Relaxed surfaces of CuAlTeSe (Cc)

Miller indices refer to the conventional cell with roughly a = 8.3 Å, b = 8.3 Å, c = 7.1 Å, beta = 125.1°. A slab's termination, or an adsorbate's site, needn't be the most stable one. Unless it was free, the lattice is the bulk crystal's, which may come from another functional.

A (010) slab (6 Al, 6 Cu, 6 Se and 6 Te atoms), relaxed in r2SCAN+rVV10:
24
Lattice="7.0104 0 0 -2.3134 6.7104 0 0 0 24.7029" pbc="T T F"
Te 2.354 5.787 6.767
Se -0.019 2.532 7.353
Cu 6.581 0.242 7.849
Al 1.949 3.679 8.117
Cu 1.464 6.258 9.093
Se 3.501 2.221 9.194
Al 5.707 3.16 9.245
Te -1.094 5.774 9.333
Cu 2.36 3.315 11.018
Se 2.415 5.759 11.274
Te -0.035 2.469 11.455
Al 4.695 6.555 11.489
Te 3.47 2.469 13.248
Al 1.19 6.555 13.214
Se -1.09 5.759 13.428
Cu 5.866 3.315 13.685
Te 2.412 5.774 15.369
Se -0.005 2.221 15.508
Al 2.202 3.16 15.458
Cu -2.041 6.258 15.61
Al 5.454 3.679 16.586
Cu 3.076 0.242 16.854
Se 3.486 2.532 17.35
Te -1.151 5.787 17.936

A (010) slab (6 Al, 6 Cu, 6 Se and 6 Te atoms), relaxed in r2SCAN+rVV10:
24
Lattice="7.0104 0 0 -2.3134 6.7104 0 0 0 24.6876" pbc="T T F"
Se -1.263 5.669 6.883
Te 3.395 2.446 7.111
Al 2.838 0.018 7.851
Cu 5.611 3.552 7.873
Cu -1.999 6.579 8.959
Se 0.034 2.34 9.312
Al 2.304 3.228 9.332
Te 2.469 5.838 9.309
Al 5.805 3.142 11.235
Se 3.496 2.434 11.307
Te -1.106 5.767 11.266
Cu 3.602 0.009 11.41
Cu 2.445 3.364 13.277
Te 0.051 2.411 13.422
Se 2.339 5.789 13.381
Al 4.648 6.497 13.452
Te 3.626 2.483 15.378
Se -1.122 5.695 15.375
Al 1.147 6.583 15.355
Cu -0.843 3.224 15.728
Cu 6.768 0.197 16.815
Al 1.681 3.373 16.836
Te 2.238 5.801 17.577
Se -0.107 2.314 17.804

A (110) slab (6 Al, 6 Cu, 6 Se and 6 Te atoms), relaxed in r2SCAN+rVV10 with the first 10 atoms held:
24
Lattice="5.7904 0 0 -2.8433 6.4079 0 0 0 29.2113" pbc="T T F"
Te 0.786 0.31 11.702
Cu -0.806 2.218 12.32
Te 0.768 4.137 12.96
Cu -0.632 6.129 13.75
Se 3.685 1.57 14.259
Al 2.38 3.494 14.911
Se -2.084 5.414 15.553
Al 5.111 0.872 16.086
Te 0.783 2.878 16.891
Cu -0.809 4.786 17.51
Te 1.187 1.652 7.376
Cu 5.188 0.302 8.295
Cu -0.355 2.911 8.882
Se 0.724 5.304 9.108
Al 2.274 0.931 9.61
Se 3.65 2.808 10.392
Al 2.253 4.735 10.896
Te 3.613 0.311 18.162
Cu 2.078 2.247 19.022
Se 3.62 4.109 19.384
Al 2.364 6.082 20.167
Al -0.182 3.608 20.596
Se 0.799 1.499 20.907
Te 0.83 5.365 22.102

A (20-1) slab (6 Al, 6 Cu, 6 Se and 6 Te atoms), relaxed in r2SCAN+rVV10 with the first 8 atoms held:
24
Lattice="7.0531 0 0 -2.3017 6.667 0 0 0 24.7084" pbc="T T F"
Al 2.825 4.151 11.225
Se 2.863 1.733 11.314
Te 5.259 5.086 11.349
Cu 0.568 0.98 11.436
Al 4.066 0.991 13.273
Se 6.365 1.744 13.361
Te 1.675 5.052 13.397
Cu -0.726 4.159 13.483
Te 3.09 1.805 6.795
Se -1.635 5.086 7.266
Al 1.158 0.662 7.906
Cu 3.313 4.062 7.872
Cu 3.682 0.918 9.122
Al -0.546 4.23 9.195
Te 6.295 1.649 9.324
Se 1.716 5.094 9.295
Al 0.376 0.79 15.343
Te 2.796 1.813 15.383
Se 5.082 5.034 15.414
Cu 2.588 4.397 15.722
Al -0.16 4.137 16.69
Cu 4.32 0.481 16.849
Te 6.431 1.714 17.554
Se 1.639 5.069 17.791

A (11-1) slab (6 Al, 6 Cu, 6 Se and 6 Te atoms), relaxed in r2SCAN+rVV10 with the first 10 atoms held:
24
Lattice="5.7904 0 0 -2.8404 6.4559 0 0 0 28.9689" pbc="T T F"
Te 3.736 3.537 11.536
Cu -0.63 1.54 12.281
Se 0.869 6.121 12.778
Cu 2.144 4.174 13.437
Se 0.845 2.23 14.07
Al 2.271 0.346 14.595
Te -2.072 4.801 15.361
Al -0.461 2.85 16.005
Te 3.733 0.892 16.688
Cu 2.318 5.351 17.432
Se 3.379 2.314 7.342
Cu -0.75 3.606 8.158
Cu 4.666 0.842 8.615
Se 0.935 4.955 8.938
Al 2.368 2.997 9.357
Te 0.807 1.02 10.2
Al -0.457 5.484 10.855
Se 0.859 3.46 17.933
Cu 2.232 1.601 18.644
Se -1.867 6.011 19.106
Al -0.569 4.042 19.819
Al 2.01 6.394 20.404
Te 3.643 2.169 20.705
Te 0.906 4.649 21.839
